Relaxed point defects in Rb2SnP2 (Ibam)

Each is one defect in a periodic cell, named by the atoms that it adds and removes. Nearby atoms may have rearranged, and its site needn't be the most stable one. Unless it was free, the lattice is the bulk crystal's, which may come from another functional.

One P vacancy (P19Rb20Sn10, charge +3), relaxed in r2SCAN:
49
Lattice="3.6838 -6.8878 10.1234 3.6838 6.8878 10.1234 -11.0514 -6.8878 3.3745" pbc="T T T"
Sn -0.153 -0.226 1.918
Rb -6.035 -4.785 3.346
Rb -2.707 -2.117 3.641
Sn 0.099 0.091 5.113
P -9.626 -8.214 6.75
P -4.947 -5.467 6.744
P -1.244 -1.34 6.664
Rb -1.199 -4.846 6.761
Rb -4.804 -2.007 6.794
P 1.4 1.403 6.785
Rb -8.334 -4.79 6.951
Sn -3.699 -6.885 8.445
Sn 0.025 -0.001 8.432
P -5.001 -8.266 10.149
P -2.385 -5.525 10.147
Rb 1.008 -4.916 10.127
Rb -2.473 -2.07 10.129
P 1.276 -1.43 10.106
P -5.986 -1.34 10.114
P -1.296 1.373 10.085
Rb 2.526 1.987 10.141
P 2.514 5.482 10.142
Rb -8.461 -8.901 10.159
Rb -6.159 -4.86 10.195
Sn -3.679 -6.907 11.827
Sn -0.019 -0.014 11.79
P 2.428 -5.471 13.445
Rb 2.482 -1.983 13.434
Rb 4.756 2.044 13.427
Rb -6.29 -8.77 13.486
P -2.413 -8.285 13.545
P -5.017 -5.533 13.517
Rb -1.18 -4.814 13.498
Rb -4.793 -2.149 13.5
P -1.368 -1.336 13.484
P 1.308 1.361 13.466
Sn -3.682 -6.866 15.196
Sn -0.005 0 15.176
Rb 4.596 -2.096 16.606
P -5.002 -8.205 16.933
P -2.355 -5.464 16.866
Rb 1.136 -4.858 16.89
Rb -2.47 -2.019 16.852
P 1.257 -1.397 16.871
P 6.059 1.388 16.947
Sn -3.652 -6.804 18.515
Rb -1.035 -4.793 20.046
Rb 2.535 -2.038 20.225
Sn -3.864 -7.134 21.716

One P vacancy (P19Rb20Sn10, charge -1), relaxed in r2SCAN:
49
Lattice="3.6838 -6.8878 10.1234 3.6838 6.8878 10.1234 -11.0514 -6.8878 3.3745" pbc="T T T"
Sn 0.268 0.373 1.708
Rb -2.366 -1.966 3.168
Rb -6.242 -4.844 3.38
Sn -0.038 -0.015 5.096
Rb -1.161 -4.866 6.712
Rb -4.797 -2.016 6.687
P -9.779 -8.268 6.825
P -5.016 -5.537 6.764
P -1.318 -1.403 6.834
P 1.3 1.36 6.826
Rb -8.435 -4.812 7.118
Sn -3.708 -6.926 8.436
Sn 0.01 -0.039 8.487
P -6.102 -1.45 9.99
Rb -8.559 -8.982 10.089
P -5.011 -8.326 10.112
P -2.392 -5.541 10.111
Rb 1.094 -4.958 10.105
Rb -2.6 -2.036 10.13
P 2.634 5.75 10.125
Rb -6.199 -4.881 10.184
P 1.312 -1.428 10.186
P -1.264 1.387 10.171
Rb 2.497 2.104 10.158
Sn -3.696 -6.937 11.784
Sn -0.006 -0.04 11.85
P -5.051 -5.568 13.439
Rb -6.257 -9.029 13.481
P -2.366 -8.286 13.456
Rb -1.165 -4.853 13.515
Rb -5.007 -2.066 13.524
P -1.408 -1.36 13.518
P 1.268 1.366 13.536
Rb 4.817 2.032 13.509
P 2.25 -5.531 13.634
Rb 2.57 -2.064 13.597
Sn -3.717 -6.919 15.133
Sn -0.036 -0.035 15.205
P 5.956 1.332 16.748
P -5.048 -8.297 16.765
P -2.423 -5.528 16.796
Rb 1.179 -4.865 16.826
Rb -2.644 -2.027 16.861
P 1.297 -1.404 16.885
Rb 4.974 -1.981 17.107
Sn -3.74 -6.935 18.511
Rb -1.04 -4.901 19.88
Rb 2.622 -1.999 20.243
Sn -3.384 -6.578 21.89

One Sn vacancy (P20Rb20Sn9, charge -4), relaxed in r2SCAN:
49
Lattice="3.6838 -6.8878 10.1234 3.6838 6.8878 10.1234 -11.0514 -6.8878 3.3745" pbc="T T T"
Rb -2.016 -1.775 2.92
Rb -6.306 -4.772 3.301
Sn 0.021 -0.045 5.15
Rb -9.054 -5.14 6.251
Rb -4.73 -2.002 6.564
P -5.061 -5.448 6.774
Rb -1.001 -4.828 6.879
P -1.359 -1.407 6.939
Rb 2.526 -2.204 6.95
P 1.383 1.238 6.952
P -9.613 -8.472 7.181
Sn -3.686 -6.789 8.438
Sn 0.004 -0.089 8.559
P 2.247 5.309 9.692
P -5.998 -1.402 9.943
Rb -6.357 -4.823 10.006
P -4.969 -8.202 10.099
P -2.314 -5.442 10.103
Rb 2.512 2.012 10.104
P -1.292 1.372 10.226
Rb -2.629 -1.999 10.313
P 1.273 -1.468 10.319
Rb 1.691 -5.137 10.632
Sn -3.648 -6.801 11.76
Sn -0.007 0.02 11.919
P -5.966 -12.2 13.017
Rb -6.217 -8.876 13.404
P -2.284 -8.17 13.39
P -4.978 -5.431 13.439
Rb 4.855 2.006 13.521
Rb -1.059 -4.776 13.578
Rb 2.535 -1.993 13.6
P -1.392 -1.285 13.604
P 1.295 1.463 13.566
P 2.287 -5.319 13.986
Rb -5.348 -1.773 13.955
Sn -3.669 -6.871 15.081
Sn -0.036 0.087 15.24
P -4.946 -8.36 16.683
Rb 4.848 -2.204 16.672
P 5.995 1.24 16.67
P -2.385 -5.515 16.772
P 1.289 -1.309 16.901
Rb -2.605 -1.983 16.962
Rb 1.176 -4.87 17.071
Sn -3.676 -6.978 18.441
Rb -1.17 -4.868 20.053
Rb 2.608 -1.981 20.159
Sn -3.699 -6.926 21.851

One Sn vacancy (P20Rb20Sn9, charge -3, atomic moments summing to 0.4 μB), relaxed in r2SCAN:
49
Lattice="3.6838 -6.8878 10.1234 3.6838 6.8878 10.1234 -11.0514 -6.8878 3.3745" pbc="T T T"
Rb -2.12 -1.792 2.984
Rb -6.292 -4.76 3.312
Sn 0.009 -0.03 5.168
Rb -8.982 -5.109 6.291
Rb -4.738 -2.014 6.58
P -5.066 -5.466 6.779
Rb -1.029 -4.837 6.872
Rb 2.521 -2.194 6.932
P -1.345 -1.407 6.918
P 1.396 1.236 6.939
P -9.666 -8.444 7.12
Sn -3.686 -6.81 8.438
Sn 0.004 -0.085 8.558
P 2.298 5.341 9.755
Rb -6.328 -4.831 10.011
P -6.013 -1.4 9.963
P -4.971 -8.215 10.109
P -2.309 -5.459 10.096
Rb 2.533 1.986 10.115
P -1.297 1.379 10.209
Rb -2.62 -2.009 10.297
P 1.272 -1.465 10.306
Rb 1.619 -5.102 10.594
Sn -3.646 -6.806 11.763
Sn -0.019 0.02 11.908
P -5.997 -12.216 13.069
Rb -6.223 -8.858 13.416
P -2.275 -8.167 13.399
P -4.964 -5.431 13.448
Rb 4.835 1.98 13.506
Rb -1.072 -4.763 13.568
Rb 2.542 -1.977 13.588
P -1.401 -1.283 13.596
P 1.281 1.46 13.556
P 2.316 -5.338 13.936
Rb -5.243 -1.791 13.892
Sn -3.659 -6.871 15.091
Sn -0.038 0.082 15.237
P -4.945 -8.358 16.695
Rb 4.856 -2.196 16.694
P 5.982 1.24 16.681
P -2.379 -5.51 16.789
P 1.289 -1.323 16.891
Rb 1.172 -4.868 17.049
Rb -2.59 -1.99 16.953
Sn -3.677 -6.974 18.441
Rb -1.163 -4.864 20.075
Rb 2.59 -1.985 20.169
Sn -3.688 -6.909 21.836

One interstitial P atom (P21Rb20Sn10, charge +3), loosely relaxed in r2SCAN:
51
Lattice="3.6838 -6.8878 10.1234 3.6838 6.8878 10.1234 -11.0514 -6.8878 3.3745" pbc="T T T"
Sn -0.147 0.089 1.774
Rb -6.302 -4.834 3.298
Rb -2.601 -2.085 3.643
Sn -0.019 -0.07 5.099
P -9.829 -8.26 6.652
Rb -1.114 -4.957 6.697
P 1.272 1.376 6.73
Rb -8.496 -4.82 6.827
Rb -4.818 -2.045 6.826
P -1.197 -1.521 6.819
P -4.893 -5.555 6.924
Sn -3.653 -7.173 8.322
Sn 0.039 -0.034 8.459
Rb 1.428 -4.214 9.848
Rb -8.366 -8.814 10.041
P -1.559 1.033 10.11
P -1.562 -6.035 10.219
Rb -6.28 -5.044 10.218
Rb -2.555 -2.249 10.172
P 1.62 -0.991 10.175
Rb 2.589 2.3 10.161
P -4.713 -8.26 10.27
P -6.367 -1.488 10.276
P 0.063 -6.928 11.269
Sn 0.007 0.053 11.819
Sn -3.384 -6.906 11.95
P -4.707 -5.34 13.427
Rb 2.537 -2.014 13.429
Rb -4.805 -1.818 13.43
P -6.286 -12.383 13.505
Rb -6.08 -8.818 13.543
P -1.348 -1.3 13.502
P 1.279 1.438 13.519
Rb 4.768 2.044 13.494
P 2.292 -5.498 13.61
P -2.28 -8.289 13.685
Rb -1.043 -4.712 13.758
Sn -3.629 -6.802 15.24
Sn -0.007 0.039 15.159
Rb -2.661 -2.124 16.639
Rb 4.728 -2.06 16.719
P 1.268 -1.542 16.736
P -5.056 -8.207 16.808
P 6.001 1.503 16.754
Rb 1.116 -5.048 16.902
P -2.333 -5.555 17.019
Sn -3.771 -6.94 18.561
Rb 2.308 -2.638 19.927
Rb -1.224 -4.9 20.212
P 5.402 -0.9 20.31
Sn -3.882 -6.717 21.851

One interstitial P atom (P21Rb20Sn10, charge -1), relaxed in r2SCAN:
51
Lattice="3.6838 -6.8878 10.1234 3.6838 6.8878 10.1234 -11.0514 -6.8878 3.3745" pbc="T T T"
Sn -0.349 0.035 1.918
Rb -6.125 -4.828 3.396
P 1.138 -1.413 3.439
Rb -2.695 -2.266 3.548
Sn -0.162 -0.099 5.182
P -4.93 -5.491 6.647
Rb -1.156 -4.907 6.701
Rb -4.845 -2 6.796
P 1.218 1.377 6.751
Rb -8.397 -4.986 6.953
P -1.315 -1.486 6.966
Sn -3.717 -6.834 8.409
Sn 0 0.02 8.514
Rb 1.031 -4.802 9.919
P -6.092 -1.403 10.014
Rb -8.568 -8.955 10.139
P -5.093 -8.16 10.061
P -2.431 -5.439 10.092
P 1.382 -1.332 10.128
P 2.426 5.601 10.069
Rb -6.285 -4.814 10.19
Rb -2.612 -1.947 10.229
P -1.239 1.449 10.206
Rb 2.526 2.101 10.157
Sn -3.726 -6.84 11.76
Sn 0.062 -0.022 11.836
P -5.589 -12.35 12.919
Rb -6.199 -8.818 13.309
Rb 2.618 -2.396 13.262
P -2.434 -8.257 13.414
P -4.993 -5.448 13.472
Rb -1.301 -4.815 13.474
P -1.287 -1.402 13.489
P 1.467 1.222 13.526
Rb 4.84 1.996 13.462
Rb -4.95 -1.925 13.636
P 1.82 -5.871 13.821
P -6.817 -11.629 14.555
Sn -3.713 -6.905 15.136
Sn 0.071 -0.097 15.173
P -4.97 -8.305 16.827
P -2.412 -5.488 16.802
Rb -2.595 -1.998 16.849
Rb 4.791 -2.002 16.796
P 5.962 1.348 16.784
Rb 1.107 -4.879 16.932
P 1.283 -1.433 16.947
Sn -3.717 -6.877 18.497
Rb -1.06 -4.75 19.965
Rb 2.595 -1.921 20.243
Sn -3.618 -6.826 21.83

One interstitial P atom (P21Rb20Sn10, charge -3), loosely relaxed in r2SCAN:
51
Lattice="3.6838 -6.8878 10.1234 3.6838 6.8878 10.1234 -11.0514 -6.8878 3.3745" pbc="T T T"
Sn -0.142 0.1 1.683
Rb -6.235 -4.934 3.217
Rb -2.446 -2.239 3.663
Sn -0.004 0.371 5.021
P -5.255 -5.521 6.492
Rb -8.502 -4.808 6.6
P -9.817 -8.177 6.743
Rb -0.992 -4.967 6.698
Rb -4.817 -2.048 6.726
P -1.173 -1.348 6.743
P 1.638 1.384 6.976
Sn -3.603 -6.517 8.405
Sn 0.109 0.04 8.412
Rb 1.384 -4.743 9.884
Rb -8.538 -8.821 9.972
P -5.944 -1.38 10.034
P 2.473 5.493 9.992
P -4.875 -8.151 10.059
Rb -2.324 -2.264 10.094
P 1.358 -1.372 10.135
P -1.319 1.33 10.09
Rb -6.173 -4.861 10.183
Rb 2.605 2.058 10.206
P -1.548 -5.774 10.776
Sn 0.042 0.01 11.776
Sn -3.543 -6.976 11.864
P -0.14 -6.831 12.118
P 1.428 -5.788 13.104
Rb -6.274 -8.917 13.288
P -5.919 -12.377 13.392
P -1.344 -1.306 13.413
P -4.984 -5.501 13.475
Rb 2.351 -2.311 13.498
P 1.438 1.264 13.48
Rb 4.874 2.119 13.483
Rb -4.835 -1.954 13.639
P -2.742 -8.556 13.689
Rb -1.562 -4.525 13.88
Sn -3.859 -6.963 15.223
Sn -0.051 0.026 15.156
Rb 1.039 -4.977 16.805
P 1.208 -1.377 16.831
P -2.48 -5.523 16.868
Rb 4.847 -2.065 16.88
P -5.19 -8.219 16.985
Rb -2.507 -1.92 17.021
Sn -3.698 -6.912 18.571
Rb 2.604 -2.126 19.976
Rb -1.129 -4.791 20.211
P -4.879 -5.462 20.25
Sn -3.534 -6.903 21.91

One interstitial P atom (P21Rb20Sn10, charge +2, atomic moments summing to 0.5 μB), loosely relaxed in r2SCAN:
51
Lattice="3.6838 -6.8878 10.1234 3.6838 6.8878 10.1234 -11.0514 -6.8878 3.3745" pbc="T T T"
Sn -0.172 0.126 1.762
Rb -6.298 -4.836 3.323
Rb -2.601 -2.026 3.568
Sn 0.026 -0.061 5.095
P -9.832 -8.262 6.617
Rb -1.117 -4.948 6.672
Rb -8.496 -4.826 6.811
Rb -4.806 -2.045 6.811
P -1.166 -1.523 6.807
P 1.327 1.347 6.761
P -4.837 -5.545 6.965
Sn -3.538 -7.138 8.401
Sn 0.056 -0.049 8.469
Rb 1.38 -4.221 9.821
Rb -8.36 -8.834 10.046
P -1.693 -5.965 10.131
P -1.557 1.022 10.108
Rb 2.593 2.284 10.14
P -4.773 -8.293 10.247
Rb -6.253 -5.039 10.191
Rb -2.555 -2.27 10.181
P 1.606 -1.012 10.211
P -6.371 -1.478 10.285
P 0.014 -6.88 11.143
Sn -0.009 0.048 11.842
Sn -3.431 -6.945 11.917
P -4.714 -5.351 13.416
P -6.283 -12.358 13.493
Rb -6.097 -8.821 13.543
Rb 2.537 -1.989 13.46
Rb -4.814 -1.814 13.456
P -1.373 -1.298 13.522
P 1.25 1.449 13.539
Rb 4.773 2.047 13.494
P -2.304 -8.293 13.676
P 2.369 -5.452 13.661
Rb -1.014 -4.745 13.688
Sn -3.631 -6.804 15.234
Sn -0.013 0.02 15.198
Rb -2.589 -2.099 16.73
Rb 4.729 -2.077 16.735
P 1.262 -1.574 16.743
P -5.051 -8.207 16.816
P 5.995 1.505 16.752
Rb 1.125 -5.056 16.897
P -2.328 -5.555 17.01
Sn -3.766 -6.93 18.57
Rb 2.312 -2.641 19.975
Rb -1.239 -4.918 20.235
P 5.406 -0.954 20.284
Sn -3.924 -6.728 21.882

One interstitial P atom (P21Rb20Sn10, charge -2, atomic moments summing to 0.5 μB), loosely relaxed in r2SCAN:
51
Lattice="3.6838 -6.8878 10.1234 3.6838 6.8878 10.1234 -11.0514 -6.8878 3.3745" pbc="T T T"
Sn -0.173 -0.033 1.617
Rb -6.296 -4.928 3.289
P 1.196 -1.263 3.371
Rb -2.522 -2.188 3.647
Sn -0.074 0.323 5.051
P -5.145 -5.477 6.595
Rb -1.033 -4.943 6.641
Rb -8.489 -4.87 6.652
Rb -4.794 -2.023 6.763
P -1.192 -1.384 6.775
P 1.558 1.379 6.917
Sn -3.541 -6.613 8.436
Sn 0.073 0.037 8.43
Rb 1.371 -4.644 9.745
P 2.512 5.362 9.942
Rb -8.548 -8.828 9.978
P -5.922 -1.363 10.048
P -4.857 -8.172 10.098
Rb -2.353 -2.232 10.116
P -1.366 1.326 10.105
Rb -6.181 -4.887 10.173
P 1.357 -1.327 10.154
Rb 2.619 1.989 10.179
P -1.578 -5.702 10.774
Sn 0.009 0.034 11.797
Sn -3.525 -6.98 11.892
P -0.054 -6.76 11.937
P 1.542 -5.678 12.907
Rb -6.252 -8.905 13.379
P -6.07 -12.395 13.488
P -4.963 -5.519 13.485
Rb 2.368 -2.244 13.481
P -1.377 -1.276 13.452
P 1.413 1.297 13.488
Rb 4.876 2.119 13.463
Rb -4.837 -2 13.589
P -2.606 -8.505 13.696
Rb -1.457 -4.545 13.91
Sn -3.806 -6.956 15.23
Sn -0.039 0.037 15.173
Rb 4.811 -2.06 16.841
P 1.216 -1.419 16.809
P -2.472 -5.505 16.886
Rb 1.041 -4.958 16.917
P -5.145 -8.245 16.962
Rb -2.491 -1.911 17.008
Sn -3.688 -6.924 18.564
Rb 2.594 -2.155 19.99
P -4.9 -5.49 20.229
Rb -1.162 -4.785 20.257
Sn -3.577 -6.933 21.889

One interstitial Rb atom (P20Rb21Sn10, charge +1), relaxed in r2SCAN:
51
Lattice="3.6838 -6.8878 10.1234 3.6838 6.8878 10.1234 -11.0514 -6.8878 3.3745" pbc="T T T"
Sn -0.027 0.007 1.688
Rb -6.306 -4.843 3.36
Rb -2.32 -2.345 3.692
Sn 0.003 0.005 5.079
P -9.775 -8.264 6.742
P -5.018 -5.491 6.732
Rb -8.521 -4.863 6.743
Rb -1.14 -4.97 6.775
Rb -4.835 -2.032 6.789
P -1.25 -1.441 6.766
P 1.268 1.408 6.759
Sn -3.744 -6.887 8.411
Sn 0.002 -0.007 8.445
Rb 1.395 -4.504 9.795
Rb -8.496 -8.876 10.062
P -5.01 -8.267 10.131
P -2.427 -5.49 10.076
Rb -6.274 -4.864 10.128
Rb -2.603 -2.045 10.123
P -6.1 -1.403 10.124
P 1.407 -1.251 10.139
P -1.431 1.255 10.11
Rb 2.579 2.037 10.132
P 2.378 5.472 10.113
Sn -3.701 -6.873 11.803
Rb -0.023 -6.87 11.773
Sn -0.025 0.008 11.804
P -6.14 -12.369 13.482
Rb -6.195 -8.874 13.502
P -2.398 -8.277 13.501
P -4.959 -5.476 13.504
P 2.36 -5.502 13.527
Rb -4.896 -1.994 13.487
Rb 2.548 -2.045 13.495
P -1.446 -1.265 13.469
P 1.365 1.267 13.504
Rb 4.85 2.012 13.487
Rb -1.404 -4.527 13.825
Sn -3.696 -6.895 15.195
Sn -0.057 -0.008 15.167
Rb 1.076 -4.975 16.845
Rb 4.774 -2.028 16.832
P 1.193 -1.442 16.846
P 6.036 1.37 16.847
P -4.999 -8.289 16.859
P -2.414 -5.509 16.897
Rb -2.617 -1.995 16.912
Sn -3.711 -6.917 18.557
Rb 2.241 -2.366 19.92
Rb -1.23 -4.876 20.255
Sn -3.721 -6.906 21.915

One interstitial Sn atom (P20Rb20Sn11, charge +4), relaxed in r2SCAN:
51
Lattice="3.6838 -6.8878 10.1234 3.6838 6.8878 10.1234 -11.0514 -6.8878 3.3745" pbc="T T T"
Sn -0.178 0.056 1.664
Rb -6.295 -4.669 3.285
P 1.149 -1.313 3.284
Rb -2.34 -2.56 3.707
Sn -0.186 -0.149 5.074
P 1.064 1.42 6.559
Rb -8.35 -5.005 6.747
Rb -1.05 -4.989 6.704
P -1.29 -1.538 6.823
P -4.74 -5.469 6.932
Rb -4.73 -2.051 6.856
Sn -3.492 -7.039 8.417
Sn -0.059 0.029 8.423
Rb 1.31 -4.274 9.737
Rb -8.482 -8.855 10.076
Rb -6.38 -5.009 10.123
P 1.513 -1.041 10.065
P -1.562 1.115 10.132
P -4.823 -8.203 10.21
Rb -2.62 -2.185 10.182
Rb 2.618 2.217 10.212
P -1.803 -5.682 10.298
P -6.337 -1.528 10.336
Sn 0.004 -6.856 11.807
Sn -3.495 -6.831 11.828
Sn 0.001 0.042 11.806
P -1.803 -8.066 13.31
P 1.814 -5.684 13.317
Rb 2.629 -2.18 13.433
P -6.328 -12.335 13.47
Rb -6.197 -8.718 13.518
P -4.715 -5.447 13.518
Rb -4.844 -1.831 13.47
P -1.507 -1.04 13.549
P 1.564 1.116 13.48
Rb -1.297 -4.275 13.881
Sn -3.421 -6.782 15.229
Sn 0.067 0.027 15.192
P -4.708 -8.414 16.654
P 5.998 1.377 16.682
Rb -6.1 -4.881 16.82
Rb 4.733 -2.053 16.764
P 1.295 -1.541 16.792
Rb 1.054 -4.988 16.917
Rb -2.567 -1.968 16.913
P -2.312 -5.51 17.059
Sn -3.682 -7.048 18.558
Rb 2.347 -2.561 19.913
Rb -1.263 -4.884 20.296
P 5.495 -1.178 20.43
Sn -3.94 -6.782 21.884

One interstitial Sn atom (P20Rb20Sn11, charge +2), loosely relaxed in r2SCAN:
51
Lattice="3.6838 -6.8878 10.1234 3.6838 6.8878 10.1234 -11.0514 -6.8878 3.3745" pbc="T T T"
Sn -0.179 0.01 1.613
Rb -6.314 -4.705 3.246
P 1.148 -1.326 3.299
Rb -2.451 -2.538 3.853
Sn -0.208 -0.076 5.022
P 1.068 1.45 6.584
Rb -8.423 -4.938 6.721
Rb -1.042 -4.991 6.758
Rb -4.825 -1.976 6.834
P -1.302 -1.49 6.804
P -4.786 -5.443 6.913
Sn -0.057 0.034 8.411
Sn -3.515 -6.978 8.464
Rb 1.337 -4.436 9.828
Rb -8.518 -8.837 10.066
Rb -2.588 -2.195 10.122
P 1.441 -1.136 10.071
P -1.538 1.148 10.128
P -4.856 -8.241 10.189
Rb -6.331 -4.948 10.153
P -6.134 -1.42 10.161
Rb 2.583 2.171 10.226
P -1.898 -5.743 10.277
Sn -0.018 -7.172 11.809
Sn -0.024 0.008 11.804
Sn -3.539 -6.896 11.875
P 1.859 -5.732 13.337
P -6.216 -12.333 13.516
Rb -6.222 -8.787 13.519
P -4.883 -5.458 13.458
Rb 2.541 -2.191 13.481
Rb -4.88 -1.901 13.462
P -1.493 -1.126 13.543
P 1.489 1.153 13.479
Rb 4.896 2.046 13.503
P -2.069 -8.091 13.589
Rb -1.385 -4.429 13.773
Sn -3.644 -6.833 15.219
Sn 0.015 0.036 15.199
P -4.963 -8.307 16.817
Rb 4.784 -1.978 16.772
P 1.266 -1.491 16.802
P 6.061 1.428 16.784
P -2.428 -5.456 16.943
Rb 0.996 -4.991 16.851
Rb -2.572 -1.949 16.914
Sn -3.706 -6.938 18.551
Rb 2.435 -2.545 19.75
Rb -1.258 -4.862 20.226
P 5.727 -1.205 20.151
Sn -3.768 -6.832 21.883

One interstitial Sn atom (P20Rb20Sn11, charge +3, atomic moments summing to 0.5 μB), relaxed in r2SCAN:
51
Lattice="3.6838 -6.8878 10.1234 3.6838 6.8878 10.1234 -11.0514 -6.8878 3.3745" pbc="T T T"
Sn -0.181 0.019 1.648
Rb -6.32 -4.716 3.257
P 1.141 -1.325 3.308
Rb -2.417 -2.549 3.783
Sn -0.212 -0.104 5.052
P 1.053 1.438 6.581
Rb -8.403 -4.968 6.731
Rb -1.054 -4.975 6.735
Rb -4.805 -2.011 6.849
P -1.332 -1.498 6.808
P -4.774 -5.451 6.911
Sn -3.512 -6.999 8.436
Sn -0.082 0.033 8.416
Rb 1.327 -4.376 9.803
Rb -8.514 -8.839 10.078
Rb -6.365 -4.973 10.13
Rb -2.601 -2.199 10.134
P 1.446 -1.112 10.059
P -1.565 1.131 10.136
P -4.859 -8.223 10.181
P -6.225 -1.459 10.238
Rb 2.594 2.165 10.222
P -1.868 -5.728 10.277
Sn -0.018 -7.012 11.805
Sn -3.54 -6.875 11.84
Sn -0.023 0.014 11.803
P 1.832 -5.721 13.333
P -6.269 -12.351 13.501
Rb -6.23 -8.765 13.526
P -1.965 -8.092 13.452
P -4.825 -5.464 13.478
Rb 2.559 -2.193 13.472
Rb -4.862 -1.878 13.453
P -1.493 -1.105 13.55
P 1.518 1.134 13.469
Rb -1.365 -4.372 13.804
Sn -3.55 -6.815 15.212
Sn 0.039 0.034 15.193
P -4.868 -8.345 16.742
P 6.021 1.403 16.749
Rb 4.762 -2.016 16.758
P 1.289 -1.499 16.799
Rb 1.01 -4.977 16.875
Rb -6.139 -4.862 16.851
Rb -2.578 -1.95 16.904
P -2.384 -5.478 16.983
Sn -3.703 -6.975 18.552
Rb 2.387 -2.554 19.821
Rb -1.27 -4.866 20.251
P 5.614 -1.207 20.286
Sn -3.86 -6.818 21.893

One interstitial Sn atom (P20Rb20Sn11, charge +1, atomic moments summing to 0.5 μB), relaxed in r2SCAN:
51
Lattice="3.6838 -6.8878 10.1234 3.6838 6.8878 10.1234 -11.0514 -6.8878 3.3745" pbc="T T T"
Sn -0.181 0.014 1.679
Rb -6.29 -4.707 3.301
Rb -2.415 -2.448 3.8
Sn -0.081 -0.069 5.067
P -9.847 -8.258 6.669
Rb -1.102 -5.037 6.734
Rb -8.483 -4.931 6.722
P 1.218 1.407 6.688
P -4.941 -5.479 6.798
Rb -4.793 -1.995 6.809
P -1.2 -1.53 6.827
Sn -3.644 -6.959 8.417
Sn 0.015 -0.003 8.443
Rb 1.263 -4.432 9.745
Rb -8.482 -8.876 10.088
P -2.023 -5.751 10.084
Rb -6.291 -4.929 10.135
Rb -2.557 -2.197 10.144
P 1.481 -1.16 10.14
P -1.484 1.181 10.102
P -4.927 -8.259 10.19
P -6.129 -1.41 10.175
Rb 2.568 2.178 10.186
Sn -3.541 -6.874 11.806
Sn -0.02 -6.931 11.805
Sn -0.021 0.018 11.803
P -4.85 -5.434 13.442
P -6.241 -12.325 13.536
Rb -6.191 -8.78 13.508
P -2.057 -8.076 13.516
P 1.984 -5.748 13.523
Rb 2.52 -2.193 13.464
Rb -4.899 -1.894 13.474
P -1.522 -1.157 13.469
P 1.44 1.184 13.504
Rb 4.884 2.018 13.493
Rb -1.301 -4.428 13.864
Sn -3.615 -6.836 15.189
Sn -0.055 0 15.166
P -4.957 -8.3 16.805
Rb 4.75 -1.997 16.799
P 1.158 -1.53 16.779
P 6.04 1.402 16.782
P -2.402 -5.48 16.949
Rb 1.058 -5.033 16.878
Rb -2.614 -1.985 16.892
Sn -3.703 -6.946 18.553
Rb 2.378 -2.45 19.809
Rb -1.242 -4.87 20.241
P 5.702 -1.19 20.219
Sn -3.794 -6.84 21.914

P in place of one Rb atom (P21Rb19Sn10, charge +2), loosely relaxed in r2SCAN:
50
Lattice="3.6838 -6.8878 10.1234 3.6838 6.8878 10.1234 -11.0514 -6.8878 3.3745" pbc="T T T"
Sn -0.054 -0.092 1.666
P 1.21 -1.524 3.342
Rb -6.188 -4.967 3.483
Rb -2.601 -2.135 3.456
Sn -0.031 -0.054 5.018
P -4.982 -5.584 6.596
Rb -8.473 -5.09 6.641
P 1.223 1.509 6.601
Rb -1.041 -4.928 6.881
P -1.195 -1.408 6.875
Rb -4.64 -2.162 7
Sn 0.091 0.163 8.333
Sn -3.792 -6.804 8.455
Rb -8.6 -8.983 9.944
P -5.371 -8.105 9.931
Rb -6.406 -4.65 9.962
P 2.235 5.695 9.997
Rb 1.516 -4.558 10.125
P 1.825 -1.03 10.11
Rb -2.394 -1.902 10.209
P -5.734 -1.142 10.164
P -1.004 1.387 10.236
P -2.747 -5.41 10.326
Rb 2.407 2.44 10.273
Sn -4.04 -7.081 11.758
Sn 0.269 0.093 11.983
P -7.302 -7.544 12.667
P -2.552 -8.409 13.319
Rb 2.96 -2.18 13.258
Rb -1.145 -5.131 13.367
P -0.967 -1.549 13.43
P 2.269 -5.653 13.479
Rb -4.683 -2.006 13.484
P -5.998 -12.472 13.601
P -5.79 -6.398 13.623
P 1.571 1.315 13.693
Sn -3.75 -7.479 15.286
Sn 0.174 -0.153 15.252
P -2.534 -5.659 16.527
Rb 1.032 -4.839 16.716
Rb -6.098 -4.99 16.94
Rb -2.53 -2.146 16.865
Rb 4.779 -1.908 16.905
P 1.346 -1.391 17.096
P -4.71 -8.653 17.221
Sn -3.498 -6.856 18.579
P -4.862 -5.485 20.196
Rb 2.526 -1.88 20.256
Rb -1.133 -4.498 20.695
Sn -3.584 -6.832 21.927

P in place of one Rb atom (P21Rb19Sn10, charge -2), relaxed in r2SCAN:
50
Lattice="3.6838 -6.8878 10.1234 3.6838 6.8878 10.1234 -11.0514 -6.8878 3.3745" pbc="T T T"
Sn -0.065 -0.174 1.73
Rb -6.431 -4.576 3.41
Rb -2.568 -2.106 3.441
P 1.244 -1.499 3.458
Sn -0.014 -0.039 5.086
Rb -8.675 -4.782 6.562
P -4.927 -5.396 6.706
Rb -4.919 -1.958 6.725
P -1.542 -1.246 6.713
Rb -1.07 -4.717 6.814
P 1.297 1.305 6.791
Sn -3.592 -6.766 8.39
Sn -0.211 0.058 8.426
P -4.865 -8.218 10
Rb -6.264 -4.888 10.033
P -2.312 -5.45 10.142
Rb 1.455 -4.802 10.138
Rb -2.648 -2.021 10.116
P -6.071 -1.434 10.05
P 0.88 -1.42 10.124
P -1.484 1.499 10.106
Rb 2.507 1.841 10.096
P 2.357 5.292 10.123
Rb -8.028 -8.9 11.003
Sn -3.678 -6.891 11.793
Sn -0.221 0.085 11.816
Rb 2.99 -1.987 12.622
P -5.043 -5.524 13.443
Rb -1.107 -4.706 13.41
P 1.345 1.322 13.391
P -5.949 -12.625 13.503
P -6.182 -10.537 13.517
P -2.178 -8.035 13.487
P 2.396 -5.525 13.485
Rb -4.869 -2.088 13.535
Rb 4.833 1.994 13.523
P -1.514 -1.207 13.566
Sn -3.71 -6.863 15.134
Sn 0.024 0.048 15.142
Rb 4.757 -2.074 16.643
P -2.455 -5.37 16.829
Rb 1.037 -4.732 16.805
P 1.387 -1.258 16.821
P -4.875 -8.246 16.908
P 6.051 1.359 16.918
Rb -2.624 -1.862 16.99
Sn -3.642 -6.806 18.556
Rb 2.572 -1.947 20.209
Rb -1.288 -4.745 20.437
Sn -3.748 -7.064 21.904
